Relaxed point defects in ZrS2Se2Ga2 (R3m)

Each is one defect in a periodic cell, named by the atoms that it adds and removes. Nearby atoms may have rearranged, and its site needn't be the most stable one. Unless it was free, the lattice is the bulk crystal's, which may come from another functional.

Ga in place of one Zr atom (Ga15S14Se14Zr6, charge -1), loosely relaxed in r2SCAN+rVV10:
49
Lattice="-9.29 3.2181 0 -1.858 9.6544 0 -1.858 -1.0727 -13.8613" pbc="T T T"
Ga -3.717 8.579 -13.859
Zr -3.7 2.096 -13.848
Zr -5.536 5.393 -13.835
Zr -7.401 8.552 -13.845
S -3.642 -0.066 -12.467
S -9.336 3.179 -12.483
S -11.147 6.431 -12.451
S -3.706 6.467 -12.452
S -9.284 9.641 -12.465
S -5.591 3.198 -12.448
S -7.453 6.401 -12.435
Se -5.582 1.082 -9.319
Se -1.865 1.081 -9.321
Se -7.442 4.297 -9.312
Se -3.721 4.297 -9.318
Se -9.297 7.518 -9.312
Se -5.58 7.52 -9.315
Se -11.155 10.738 -9.317
Ga -9.304 3.22 -8.136
Ga -5.582 3.219 -8.141
Ga -1.867 3.216 -8.139
Ga -7.439 6.438 -8.138
Ga -3.725 6.437 -8.143
Ga -9.301 9.659 -8.139
Ga -5.584 9.66 -8.14
Ga -9.293 3.218 -5.705
Ga -5.577 3.219 -5.71
Ga -1.858 3.217 -5.71
Ga -7.431 6.439 -5.71
Ga -3.716 6.44 -5.713
Ga -9.293 9.656 -5.709
Ga -5.575 9.66 -5.709
Se -1.856 1.082 -4.529
Se -7.428 4.301 -4.533
Se -3.714 4.3 -4.537
Se -9.286 7.515 -4.533
Se -5.569 7.519 -4.535
Se -11.145 10.733 -4.53
Se -7.431 10.736 -4.532
S -3.725 2.13 -1.421
S -9.3 5.301 -1.416
S -1.858 5.334 -1.425
S -5.551 5.377 -1.444
S -7.415 8.572 -1.424
S -3.665 8.597 -1.387
S -9.36 11.834 -1.404
Zr -5.603 3.233 -0.039
Zr -7.465 6.383 -0.037
Zr -9.311 9.683 -0.026

Ga in place of one Se atom (Ga15S14Se13Zr7, charge +1), loosely relaxed in r2SCAN+rVV10:
49
Lattice="-9.29 3.2181 0 -1.858 9.6544 0 -1.858 -1.0727 -13.8613" pbc="T T T"
Zr -7.497 2.103 -13.855
Zr -11.192 8.517 -13.859
Zr -3.799 2.115 -13.813
Zr -9.392 5.286 -13.829
S -3.817 -0.127 -12.463
S -7.479 6.421 -12.486
S -9.34 9.582 -12.46
S -9.402 3.144 -12.44
S -5.654 3.193 -12.435
S -11.229 6.388 -12.4
S -3.861 6.408 -12.445
Ga -5.751 7.41 -10.806
Se -5.451 0.931 -9.257
Se -7.267 4.36 -9.253
Se -3.688 4.476 -9.265
Se -9.121 7.489 -9.266
Se -11.213 10.762 -9.273
Se -1.935 1.041 -9.24
Ga -9.235 3.295 -8.152
Ga -5.431 3.156 -8.14
Ga -11.1 6.488 -8.135
Ga -9.288 9.654 -8.138
Ga -7.113 6.559 -8.034
Ga -3.893 6.647 -8.019
Ga -5.496 9.336 -8.007
Ga -9.213 3.249 -5.721
Ga -5.47 3.197 -5.712
Ga -1.796 3.248 -5.707
Ga -9.248 9.681 -5.711
Ga -7.288 6.481 -5.573
Ga -3.701 6.487 -5.585
Ga -5.509 9.593 -5.571
Se -1.772 1.11 -4.533
Se -7.331 4.285 -4.542
Se -3.641 4.304 -4.509
Se -9.226 7.539 -4.537
Se -7.387 10.732 -4.512
Se -11.074 10.774 -4.518
Se -5.5 7.515 -4.299
S -3.774 8.525 -1.495
S -3.785 2.139 -1.436
S -5.687 5.3 -1.43
S -1.913 5.295 -1.431
S -9.366 5.353 -1.423
S -7.561 8.517 -1.446
S -9.347 11.726 -1.432
Zr -3.795 6.367 -0.116
Zr -5.672 9.61 -0.131
Zr -1.91 9.612 -0.1

Ga in place of one Se atom (Ga15S14Se13Zr7, charge +3), loosely relaxed in r2SCAN+rVV10:
49
Lattice="-9.29 3.2181 0 -1.858 9.6544 0 -1.858 -1.0727 -13.8613" pbc="T T T"
Zr -7.435 2.083 -13.808
Zr -9.338 5.247 -13.761
Zr -11.098 8.489 -13.751
Zr -3.737 2.127 -13.74
S -9.311 3.12 -12.384
S -5.597 3.175 -12.38
S -7.359 6.402 -12.354
S -9.268 9.587 -12.386
S -3.723 -0.189 -12.324
S -11.149 6.357 -12.32
S -3.828 6.415 -12.339
Ga -5.63 7.372 -10.723
Se -5.572 1.054 -9.38
Se -1.935 1.076 -9.369
Se -7.41 4.286 -9.372
Se -3.75 4.373 -9.38
Se -9.256 7.536 -9.382
Se -11.214 10.736 -9.369
Ga -9.331 3.238 -8.185
Ga -5.565 3.23 -8.165
Ga -1.855 3.255 -8.197
Ga -7.415 6.43 -8.203
Ga -9.292 9.665 -8.168
Ga -3.571 6.36 -8.037
Ga -5.616 9.899 -8.012
Ga -9.294 3.252 -5.761
Ga -1.861 3.26 -5.763
Ga -5.547 3.224 -5.735
Ga -7.356 6.499 -5.712
Ga -9.289 9.702 -5.741
Ga -3.734 6.494 -5.59
Ga -5.578 9.654 -5.573
Se -1.831 1.134 -4.571
Se -7.414 4.336 -4.628
Se -9.264 7.538 -4.627
Se -3.698 4.313 -4.549
Se -11.116 10.787 -4.549
Se -7.449 10.764 -4.522
Se -5.577 7.535 -4.44
S -3.675 2.109 -1.362
S -5.626 5.306 -1.377
S -3.719 8.511 -1.429
S -9.287 11.68 -1.363
S -9.307 5.332 -1.338
S -1.815 5.277 -1.341
S -7.462 8.487 -1.336
Zr -3.735 6.341 -0.058
Zr -5.587 9.614 -0.037
Zr -11.132 12.804 -0.046

Zr in place of one Ga atom (Ga13S14Se14Zr8, charge +1), loosely relaxed in r2SCAN+rVV10:
49
Lattice="-9.29 3.2181 0 -1.858 9.6544 0 -1.858 -1.0727 -13.8613" pbc="T T T"
Zr -3.702 2.159 -13.858
Zr -9.283 5.371 -13.858
Zr -5.554 5.374 -13.854
Zr -7.418 8.61 -13.858
S -3.705 0.013 -12.43
S -9.284 3.224 -12.434
S -5.561 3.227 -12.429
S -11.141 6.448 -12.433
S -7.425 6.45 -12.415
S -3.702 6.448 -12.435
S -9.282 9.673 -12.436
Se -9.503 7.702 -9.45
Se -7.456 4.075 -9.449
Se -5.419 7.678 -9.423
Se -5.561 1.111 -9.311
Se -1.854 1.151 -9.297
Se -3.758 4.33 -9.312
Se -11.167 10.752 -9.286
Zr -7.473 6.451 -8.595
Ga -9.365 3.221 -8.074
Ga -5.539 3.216 -8.079
Ga -1.919 3.263 -8.083
Ga -3.681 6.427 -8.072
Ga -9.286 9.766 -8.073
Ga -5.579 9.77 -8.073
Ga -7.435 6.479 -5.8
Ga -9.274 3.264 -5.644
Ga -5.593 3.261 -5.644
Ga -1.856 3.285 -5.648
Ga -3.738 6.49 -5.64
Ga -9.29 9.678 -5.641
Ga -5.575 9.688 -5.643
Se -1.854 1.128 -4.511
Se -3.722 4.343 -4.494
Se -7.43 4.365 -4.511
Se -9.27 7.541 -4.507
Se -5.599 7.551 -4.509
Se -11.147 10.772 -4.497
Se -7.43 10.775 -4.493
S -3.7 2.164 -1.424
S -9.276 5.381 -1.424
S -5.558 5.387 -1.418
S -1.841 5.377 -1.424
S -7.408 8.593 -1.417
S -3.707 8.591 -1.417
S -9.275 11.82 -1.427
Zr -9.28 3.234 -0.006
Zr -5.559 3.239 -0.004
Zr -9.272 9.669 -0.008

Zr in place of one Ga atom (Ga13S14Se14Zr8, charge +3), loosely relaxed in r2SCAN+rVV10:
49
Lattice="-9.29 3.2181 0 -1.858 9.6544 0 -1.858 -1.0727 -13.8613" pbc="T T T"
Zr -5.583 5.348 -13.856
Zr -7.421 8.564 -13.853
Zr -11.153 8.569 -13.849
S -3.705 -0.022 -12.438
S -9.298 3.188 -12.436
S -5.558 3.186 -12.442
S -11.139 6.411 -12.431
S -7.438 6.416 -12.417
S -3.731 6.424 -12.425
S -9.289 9.634 -12.434
Se -7.436 3.9 -9.654
Se -5.527 0.883 -9.412
Se -3.633 4.267 -9.396
Se -1.978 1.002 -9.319
Se -11.123 10.487 -9.345
Se -5.633 7.359 -8.87
Se -9.157 7.337 -8.81
Ga -9.368 3.034 -8.362
Ga -5.476 3.063 -8.361
Ga -7.372 5.774 -8.326
Ga -1.985 3.105 -8.02
Ga -3.605 6.267 -7.994
Ga -9.208 9.725 -8.037
Ga -5.647 9.691 -7.972
Zr -7.539 7.647 -6.095
Ga -9.47 3.327 -5.959
Ga -5.391 3.341 -5.92
Se -7.463 5.027 -5.875
Ga -1.985 3.361 -5.599
Ga -3.619 6.537 -5.577
Ga -9.326 9.959 -5.539
Ga -5.571 9.954 -5.489
Se -1.736 1.223 -4.449
Se -5.614 1.407 -4.395
Se -3.841 4.426 -4.377
Se -5.556 7.707 -4.448
Se -9.409 7.758 -4.373
Se -11.119 11.042 -4.434
S -9.267 5.347 -1.456
S -3.703 2.125 -1.435
S -5.575 5.351 -1.441
S -1.862 5.357 -1.43
S -7.428 8.573 -1.428
S -3.714 8.558 -1.434
S -9.281 11.786 -1.431
Zr -5.566 3.206 -0.011
Zr -1.833 3.197 -0.013
Zr -7.421 6.422 -0.005
Zr -1.856 9.637 -0.013

Zr in place of one Ga atom (Ga13S14Se14Zr8, charge +2, atomic moments summing to 0.6 μB), loosely relaxed in r2SCAN+rVV10:
49
Lattice="-9.29 3.2181 0 -1.858 9.6544 0 -1.858 -1.0727 -13.8613" pbc="T T T"
Zr -3.711 2.169 -13.849
S -3.717 0.01 -12.443
S -9.294 3.242 -12.436
S -5.587 3.241 -12.437
S -11.141 6.459 -12.436
S -7.435 6.452 -12.435
S -3.714 6.457 -12.446
S -9.29 9.671 -12.443
Se -5.571 1.108 -9.35
Se -7.423 4.247 -9.35
Se -9.367 7.597 -9.388
Se -5.464 7.597 -9.439
Se -1.867 1.117 -9.336
Se -3.715 4.331 -9.336
Se -11.135 10.762 -9.333
Ga -7.406 6.489 -8.599
Ga -9.335 3.235 -8.16
Ga -1.878 3.242 -8.152
Ga -3.694 6.459 -8.169
Ga -9.271 9.714 -8.153
Ga -5.588 9.697 -8.17
Ga -5.537 3.226 -8.149
Ga -9.377 3.218 -5.74
Ga -5.506 3.216 -5.717
Ga -1.902 3.24 -5.708
Ga -3.673 6.43 -5.729
Ga -5.607 9.747 -5.728
Ga -9.266 9.75 -5.717
Zr -7.473 6.519 -5.618
Se -1.87 1.112 -4.515
Se -7.451 4.271 -4.481
Se -3.717 4.33 -4.487
Se -11.147 10.754 -4.519
Se -7.424 10.785 -4.472
Se -9.4 7.63 -4.392
Se -5.511 7.602 -4.428
S -3.711 2.173 -1.424
S -9.289 5.393 -1.436
S -5.571 5.387 -1.44
S -1.854 5.385 -1.427
S -7.427 8.602 -1.445
S -3.708 8.606 -1.436
S -9.288 11.822 -1.443
Zr -9.283 3.243 -0.011
Zr -5.58 3.241 -0.003
Zr -7.429 6.457 -0.004
Zr -3.718 6.461 -0.007
Zr -9.285 9.68 -0.014
Zr -5.574 9.675 -0.017

Zr in place of one Se atom (Ga14S14Se13Zr8, charge +2), loosely relaxed in r2SCAN+rVV10:
49
Lattice="-9.29 3.2181 0 -1.858 9.6544 0 -1.858 -1.0727 -13.8613" pbc="T T T"
Zr -9.334 5.406 -13.802
Zr -7.374 8.74 -13.776
S -3.632 0.062 -12.468
S -9.197 3.269 -12.497
S -5.538 3.283 -12.492
S -7.378 6.51 -12.506
S -3.668 6.5 -12.474
S -11.102 6.558 -12.493
S -9.274 9.751 -12.527
Se -5.61 7.431 -9.484
Se -5.638 1.002 -9.262
Se -3.726 4.221 -9.282
Se -11.174 10.702 -9.255
Se -1.889 1.018 -9.225
Se -7.436 4.241 -9.207
Se -9.296 7.44 -9.206
Ga -3.815 6.408 -8.23
Ga -5.631 9.492 -8.223
Ga -5.569 3.132 -8.082
Ga -9.308 3.178 -8.057
Ga -1.891 3.164 -8.079
Ga -7.362 6.415 -8.105
Ga -9.358 9.593 -8.072
Ga -3.926 6.429 -5.781
Ga -5.696 9.342 -5.774
Ga -5.567 3.114 -5.656
Ga -9.337 3.198 -5.633
Ga -1.884 3.197 -5.647
Ga -7.131 6.521 -5.638
Ga -9.383 9.544 -5.642
Se -2.058 0.923 -4.547
Se -7.397 4.27 -4.51
Se -3.775 4.343 -4.484
Se -9.231 7.409 -4.48
Se -7.459 10.568 -4.499
Se -11.354 10.664 -4.506
Zr -5.388 7.606 -2.86
S -5.595 5.465 -1.635
S -7.242 8.595 -1.616
S -3.658 2.216 -1.495
S -9.238 5.482 -1.475
S -1.824 5.466 -1.509
S -3.68 8.733 -1.523
S -9.29 11.867 -1.528
Zr -9.21 3.34 -0.073
Zr -5.497 3.3 -0.119
Zr -1.847 3.339 -0.062
Zr -3.723 6.505 -0.096
Zr -9.386 9.826 -0.031

Zr in place of one Se atom (Ga14S14Se13Zr8, charge -2), loosely relaxed in r2SCAN+rVV10:
49
Lattice="-9.29 3.2181 0 -1.858 9.6544 0 -1.858 -1.0727 -13.8613" pbc="T T T"
Zr -11.078 2.196 -13.829
Zr -7.399 2.161 -13.757
Zr -3.74 2.181 -13.72
Zr -9.183 5.41 -13.7
Zr -11.209 8.53 -13.681
Zr -7.465 8.567 -13.683
Zr -5.604 5.422 -13.613
S -9.294 3.2 -12.325
S -5.592 3.185 -12.254
S -11.164 6.442 -12.28
S -9.292 9.664 -12.29
S -3.664 -0.017 -12.214
S -7.515 6.419 -12.14
S -3.698 6.503 -12.146
Zr -5.672 7.482 -10.865
Se -5.449 0.859 -9.308
Se -1.873 1.149 -9.331
Se -7.384 4.183 -9.345
Se -3.821 4.458 -9.297
Se -9.346 7.498 -9.315
Se -11.095 10.766 -9.33
Ga -7.125 6.566 -8.51
Ga -3.954 6.824 -8.32
Ga -5.348 9.205 -8.31
Ga -5.53 3.11 -8.199
Ga -9.284 3.267 -8.195
Ga -1.936 3.296 -8.16
Ga -9.275 9.624 -8.17
Ga -7.367 6.433 -5.991
Ga -3.798 6.494 -5.858
Ga -5.547 9.522 -5.853
Ga -9.285 3.225 -5.778
Ga -5.561 3.165 -5.778
Ga -1.893 3.223 -5.756
Ga -9.301 9.633 -5.759
Se -7.408 4.316 -4.661
Se -9.243 7.457 -4.663
Se -1.881 1.056 -4.625
Se -3.736 4.346 -4.628
Se -11.176 10.72 -4.623
Se -7.381 10.673 -4.633
Se -5.617 7.47 -4.535
S -3.74 2.14 -1.305
S -9.318 5.39 -1.286
S -5.561 5.37 -1.303
S -1.909 5.358 -1.276
S -7.507 8.622 -1.292
S -3.754 8.569 -1.251
S -9.319 11.767 -1.313

Zr in place of one Se atom (Ga14S14Se13Zr8, charge -1, atomic moments summing to 0.6 μB), relaxed in r2SCAN+rVV10:
49
Lattice="-9.29 3.2181 0 -1.858 9.6544 0 -1.858 -1.0727 -13.8613" pbc="T T T"
Zr -11.068 2.201 -13.858
Zr -7.391 2.143 -13.738
Zr -3.737 2.16 -13.711
Zr -9.223 5.377 -13.665
Zr -5.602 5.373 -13.679
Zr -11.122 8.514 -13.704
Zr -7.431 8.587 -13.65
S -9.29 3.179 -12.317
S -5.583 3.188 -12.262
S -11.162 6.439 -12.265
S -9.293 9.654 -12.275
S -3.639 -0.025 -12.185
S -3.726 6.508 -12.19
S -7.462 6.408 -12.14
Zr -5.614 7.493 -10.845
Se -7.399 4.145 -9.371
Se -5.443 0.841 -9.316
Se -1.895 1.161 -9.347
Se -3.854 4.519 -9.318
Se -9.359 7.483 -9.347
Se -11.172 10.757 -9.326
Ga -7.128 6.533 -8.562
Ga -5.347 9.255 -8.262
Ga -5.529 3.116 -8.21
Ga -9.308 3.269 -8.201
Ga -1.961 3.318 -8.179
Ga -3.992 6.821 -8.224
Ga -9.295 9.613 -8.196
Ga -7.34 6.447 -6.026
Ga -9.306 3.23 -5.787
Ga -5.554 3.161 -5.787
Ga -1.909 3.235 -5.771
Ga -3.801 6.506 -5.784
Ga -5.556 9.543 -5.812
Ga -9.312 9.645 -5.779
Se -7.412 4.325 -4.711
Se -9.236 7.455 -4.718
Se -1.884 1.077 -4.622
Se -3.743 4.342 -4.614
Se -11.164 10.736 -4.61
Se -7.406 10.68 -4.627
Se -5.634 7.484 -4.513
S -3.729 2.135 -1.298
S -9.31 5.41 -1.286
S -5.584 5.373 -1.288
S -1.885 5.35 -1.255
S -7.458 8.601 -1.268
S -9.295 11.762 -1.306
S -3.752 8.578 -1.247

Zr in place of one S atom (Ga14S13Se14Zr8, charge +5, atomic moments summing to 0.4 μB), relaxed in r2SCAN+rVV10:
49
Lattice="-9.29 3.2181 0 -1.858 9.6544 0 -1.858 -1.0727 -13.8613" pbc="T T T"
Zr -11.217 8.508 -13.857
Zr -10.942 2.204 -13.596
Zr -5.547 5.095 -13.63
Zr -7.575 8.626 -13.607
S -11.11 6.367 -12.468
S -3.697 -0.088 -12.398
S -5.581 3.029 -12.408
S -9.119 3.212 -12.398
S -7.386 6.384 -12.424
S -3.738 6.395 -12.422
S -9.359 9.694 -12.401
Se -5.589 1.138 -9.314
Se -1.862 1.118 -9.314
Se -7.432 4.33 -9.294
Se -3.75 4.313 -9.325
Se -9.301 7.542 -9.347
Se -5.602 7.535 -9.292
Se -11.162 10.748 -9.327
Ga -9.301 3.233 -8.22
Ga -1.877 3.265 -8.208
Ga -7.47 6.471 -8.171
Ga -3.732 6.454 -8.213
Ga -9.303 9.679 -8.213
Ga -5.59 9.694 -8.231
Ga -5.59 3.256 -8.11
Ga -9.174 3.257 -5.778
Ga -1.885 3.531 -5.774
Ga -3.737 6.364 -5.766
Ga -9.089 9.58 -5.769
Ga -5.694 9.779 -5.797
Ga -5.587 3.257 -5.682
Ga -7.681 6.349 -5.736
Se -1.859 1.148 -4.605
Se -5.6 7.564 -4.555
Se -11.179 10.759 -4.461
Se -7.442 4.322 -4.433
Se -3.743 4.33 -4.438
Se -9.325 7.573 -4.405
Se -7.452 10.779 -4.443
Zr -3.774 8.695 -3.182
S -5.445 5.386 -1.451
S -3.653 1.947 -1.433
S -9.252 5.207 -1.399
S -1.905 5.318 -1.387
S -7.347 8.601 -1.398
S -9.393 11.793 -1.399
Zr -5.549 3.167 -0.17
Zr -1.774 3.079 -0.004
Zr -7.355 6.468 -0.041

Se in place of one Ga atom (Ga13S14Se15Zr7, charge +1), loosely relaxed in r2SCAN+rVV10:
49
Lattice="-9.29 3.2181 0 -1.858 9.6544 0 -1.858 -1.0727 -13.8613" pbc="T T T"
Zr -3.714 2.13 -13.855
Zr -3.715 8.571 -13.858
S -3.716 -0.017 -12.437
S -9.283 3.203 -12.435
S -5.586 3.209 -12.436
S -11.142 6.425 -12.436
S -7.433 6.419 -12.437
S -3.724 6.42 -12.448
S -9.288 9.624 -12.44
Se -1.871 1.068 -9.383
Se -5.631 1.154 -9.377
Se -3.796 4.318 -9.444
Se -11.155 10.586 -9.437
Se -5.68 7.495 -9.273
Se -7.481 4.347 -9.168
Se -9.208 7.464 -9.154
Ga -5.622 9.613 -8.254
Ga -9.415 3.027 -8.229
Ga -2.034 3.212 -8.217
Ga -3.822 6.457 -8.233
Ga -5.497 3.213 -8.097
Ga -9.277 9.753 -8.103
Se -8.333 5.903 -7.564
Ga -9.364 3.17 -5.795
Ga -1.94 3.224 -5.781
Ga -3.629 6.396 -5.804
Ga -5.584 9.747 -5.825
Ga -5.493 3.208 -5.67
Ga -9.26 9.764 -5.689
Ga -7.358 6.488 -5.279
Se -1.849 1.109 -4.593
Se -7.445 4.221 -4.577
Se -9.351 7.571 -4.585
Se -5.438 7.599 -4.585
Se -3.697 4.335 -4.487
Se -11.146 10.748 -4.518
Se -7.385 10.737 -4.487
S -3.709 2.133 -1.427
S -5.571 5.349 -1.441
S -1.854 5.346 -1.428
S -9.286 5.357 -1.427
S -7.425 8.568 -1.437
S -3.707 8.572 -1.434
S -9.284 11.794 -1.43
Zr -5.568 3.203 -0.008
Zr -7.421 6.426 -0.004
Zr -3.717 6.429 -0.007
Zr -9.293 9.644 -0.012
Zr -5.563 9.638 -0.004

Se in place of one Ga atom (Ga13S14Se15Zr7, charge -1), loosely relaxed in r2SCAN+rVV10:
49
Lattice="-9.29 3.2181 0 -1.858 9.6544 0 -1.858 -1.0727 -13.8613" pbc="T T T"
Zr -7.417 2.137 -13.831
S -3.696 -0.009 -12.453
S -11.127 6.438 -12.453
S -7.409 6.432 -12.453
S -3.688 6.416 -12.47
S -9.267 9.621 -12.456
S -9.281 3.219 -12.431
S -5.54 3.216 -12.429
Se -9.532 7.677 -9.585
Se -5.562 7.627 -9.386
Se -5.608 1.184 -9.263
Se -7.488 4.289 -9.329
Se -3.843 4.338 -9.277
Se -11.257 10.809 -9.268
Se -1.856 1.123 -9.201
Ga -7.613 6.637 -8.66
Ga -9.358 9.711 -8.213
Ga -1.921 3.314 -8.143
Ga -3.805 6.458 -8.065
Ga -5.622 9.712 -8.067
Ga -9.3 3.259 -7.966
Ga -5.662 3.301 -7.982
Se -8.041 5.983 -6.438
Ga -9.257 9.623 -5.795
Ga -1.904 3.232 -5.721
Ga -3.862 6.416 -5.631
Ga -5.56 9.514 -5.648
Ga -9.193 3.114 -5.52
Ga -5.699 3.202 -5.524
Se -9.082 7.369 -4.796
Se -1.847 1.078 -4.583
Se -7.416 10.631 -4.551
Se -3.74 4.256 -4.486
Se -11.145 10.505 -4.529
Se -5.583 7.497 -4.44
Se -7.459 3.969 -4.116
S -1.836 5.34 -1.453
S -7.399 8.569 -1.457
S -3.7 2.15 -1.429
S -9.271 5.372 -1.433
S -5.554 5.357 -1.418
S -3.686 8.57 -1.441
S -9.242 11.823 -1.42
Zr -9.264 9.649 -0.071
Zr -1.842 3.215 0.001
Zr -7.422 6.421 -0.011
Zr -3.701 6.427 -0.018
Zr -5.554 9.655 -0.035
Zr -11.128 12.856 -0.016

Se in place of one Zr atom (Ga14S14Se15Zr6, charge -1, atomic moments summing to 0.6 μB), loosely relaxed in r2SCAN+rVV10:
49
Lattice="-9.29 3.2181 0 -1.858 9.6544 0 -1.858 -1.0727 -13.8613" pbc="T T T"
Zr -5.551 5.331 -13.853
S -3.679 -0.024 -12.48
S -9.356 3.186 -12.481
S -3.7 6.448 -12.476
S -5.605 3.187 -12.425
S -11.151 6.421 -12.43
S -7.447 6.414 -12.445
S -9.277 9.631 -12.449
Se -5.579 1.08 -9.32
Se -1.869 1.081 -9.313
Se -7.444 4.297 -9.31
Se -3.721 4.301 -9.32
Se -9.297 7.516 -9.312
Se -5.58 7.521 -9.313
Se -11.155 10.738 -9.313
Ga -9.306 3.22 -8.131
Ga -5.581 3.218 -8.142
Ga -1.868 3.219 -8.137
Ga -7.439 6.439 -8.136
Ga -3.727 6.438 -8.14
Ga -9.299 9.658 -8.138
Ga -5.586 9.659 -8.133
Ga -9.295 3.22 -5.704
Ga -5.578 3.22 -5.711
Ga -1.861 3.22 -5.708
Ga -7.434 6.438 -5.707
Ga -3.717 6.439 -5.712
Ga -9.293 9.655 -5.708
Ga -5.579 9.662 -5.703
Se -1.858 1.084 -4.527
Se -7.429 4.3 -4.531
Se -3.717 4.3 -4.535
Se -9.288 7.513 -4.528
Se -5.568 7.519 -4.533
Se -11.145 10.733 -4.532
Se -7.437 10.739 -4.526
S -1.852 5.346 -1.451
S -3.724 2.144 -1.436
S -9.308 5.326 -1.402
S -5.559 5.358 -1.443
S -7.398 8.585 -1.449
S -3.651 8.581 -1.4
S -9.318 11.795 -1.395
Zr -5.584 3.204 -0.012
Zr -1.866 3.225 -0.006
Zr -7.446 6.44 -0.032
Zr -9.278 9.628 -0.008
Zr -5.549 9.646 -0.014
Se -11.145 12.866 -0.002

S in place of one Ga atom (Ga13S15Se14Zr7, charge +1), relaxed in r2SCAN+rVV10:
49
Lattice="-9.29 3.2181 0 -1.858 9.6544 0 -1.858 -1.0727 -13.8613" pbc="T T T"
S -3.711 6.419 -12.458
S -3.709 -0.021 -12.45
S -9.273 3.204 -12.442
S -5.58 3.208 -12.444
S -11.132 6.426 -12.442
S -7.427 6.418 -12.447
S -9.28 9.624 -12.441
Se -1.837 1.074 -9.392
Se -5.61 1.182 -9.372
Se -3.748 4.322 -9.437
Se -11.105 10.601 -9.425
Se -5.652 7.511 -9.28
Se -7.46 4.435 -9.106
Se -9.123 7.436 -9.097
Ga -5.593 9.632 -8.258
Ga -9.382 3.056 -8.218
Ga -1.981 3.206 -8.207
Ga -3.788 6.474 -8.243
Ga -5.451 3.237 -8.077
Ga -9.236 9.772 -8.074
S -8.306 5.918 -7.637
Ga -9.345 3.172 -5.786
Ga -1.92 3.227 -5.773
Ga -3.626 6.402 -5.817
Ga -5.575 9.75 -5.829
Ga -5.477 3.214 -5.652
Ga -9.253 9.766 -5.661
Ga -7.392 6.459 -5.393
Se -1.84 1.105 -4.592
Se -7.437 4.231 -4.587
Se -9.329 7.56 -4.592
Se -5.477 7.575 -4.647
Se -3.677 4.348 -4.488
Se -11.152 10.746 -4.514
Se -7.368 10.741 -4.477
S -7.418 8.563 -1.45
S -3.698 2.134 -1.433
S -5.563 5.345 -1.447
S -1.841 5.348 -1.435
S -9.279 5.355 -1.437
S -3.702 8.573 -1.441
S -9.276 11.79 -1.441
Zr -5.563 3.198 -0.015
Zr -1.844 3.203 0
Zr -7.416 6.424 -0.015
Zr -3.708 6.427 -0.015
Zr -9.278 9.643 -0.019
Zr -5.563 9.637 -0.014
Zr -11.135 12.862 -0.007

S in place of one Ga atom (Ga13S15Se14Zr7, charge -1), loosely relaxed in r2SCAN+rVV10:
49
Lattice="-9.29 3.2181 0 -1.858 9.6544 0 -1.858 -1.0727 -13.8613" pbc="T T T"
Zr -3.671 2.139 -13.857
Zr -7.389 2.136 -13.831
S -7.377 6.432 -12.455
S -3.662 6.418 -12.466
S -9.239 9.62 -12.456
S -3.667 -0.01 -12.446
S -9.255 3.219 -12.433
S -5.514 3.222 -12.433
S -11.099 6.436 -12.449
Se -9.492 7.684 -9.548
Se -5.572 1.213 -9.269
Se -7.471 4.313 -9.313
Se -3.818 4.362 -9.282
Se -5.577 7.625 -9.309
Se -11.235 10.834 -9.27
Se -1.838 1.131 -9.208
Ga -7.615 6.619 -8.558
Ga -9.327 9.748 -8.225
Ga -1.912 3.321 -8.145
Ga -9.28 3.28 -7.961
Ga -5.637 3.326 -7.979
Ga -3.766 6.471 -8.048
Ga -5.6 9.744 -8.047
S -8.111 6.024 -6.451
Ga -9.223 9.657 -5.813
Ga -1.885 3.246 -5.722
Ga -3.816 6.433 -5.62
Ga -5.529 9.548 -5.634
Ga -9.143 3.154 -5.515
Ga -5.673 3.238 -5.517
Se -9.008 7.355 -4.89
Se -1.808 1.096 -4.57
Se -3.702 4.273 -4.471
Se -5.588 7.495 -4.488
Se -11.101 10.53 -4.523
Se -7.396 10.656 -4.543
Se -7.42 4.029 -4.12
S -1.805 5.336 -1.454
S -7.372 8.572 -1.456
S -3.67 2.149 -1.426
S -9.243 5.371 -1.431
S -5.522 5.357 -1.417
S -3.657 8.575 -1.448
S -9.216 11.822 -1.417
Zr -9.24 9.648 -0.067
Zr -7.394 6.422 -0.009
Zr -3.67 6.431 -0.024
Zr -5.522 9.653 -0.032
Zr -11.103 12.854 -0.014

S in place of one Zr atom (Ga14S15Se14Zr6, charge -1, atomic moments summing to 0.7 μB), loosely relaxed in r2SCAN+rVV10:
49
Lattice="-9.29 3.2181 0 -1.858 9.6544 0 -1.858 -1.0727 -13.8613" pbc="T T T"
Zr -3.717 2.121 -13.836
Zr -7.33 8.526 -13.806
S -12.832 11.646 -13.357
S -5.652 3.226 -12.497
S -11.152 6.498 -12.476
S -9.346 9.629 -12.521
S -9.399 3.024 -12.44
S -7.483 6.36 -12.437
S -3.659 6.558 -12.442
S -3.901 0.1 -12.32
Se -5.576 1.08 -9.305
Se -1.845 1.081 -9.318
Se -7.436 4.29 -9.308
Se -3.713 4.3 -9.315
Se -9.286 7.52 -9.31
Se -5.565 7.509 -9.32
Se -11.14 10.731 -9.288
Ga -9.293 3.218 -8.117
Ga -5.574 3.218 -8.134
Ga -1.854 3.219 -8.136
Ga -7.43 6.437 -8.139
Ga -3.719 6.434 -8.125
Ga -9.284 9.651 -8.115
Ga -5.566 9.651 -8.146
Ga -9.277 3.214 -5.691
Ga -5.565 3.214 -5.703
Ga -1.852 3.214 -5.704
Ga -7.423 6.437 -5.708
Ga -3.704 6.435 -5.698
Ga -5.549 9.646 -5.715
Ga -9.28 9.651 -5.689
Se -1.841 1.077 -4.523
Se -7.414 4.301 -4.527
Se -3.705 4.295 -4.526
Se -9.28 7.506 -4.523
Se -5.561 7.51 -4.53
Se -11.136 10.73 -4.517
Se -7.4 10.723 -4.539
S -9.093 11.692 -1.621
S -3.657 2.089 -1.465
S -5.64 5.336 -1.469
S -7.393 8.526 -1.469
S -9.333 5.387 -1.38
S -1.913 5.363 -1.439
S -3.792 8.535 -1.411
Zr -5.531 3.11 -0.167
Zr -9.223 9.686 -0.225
Zr -7.574 6.408 -0.078
Zr -3.819 6.456 -0.124
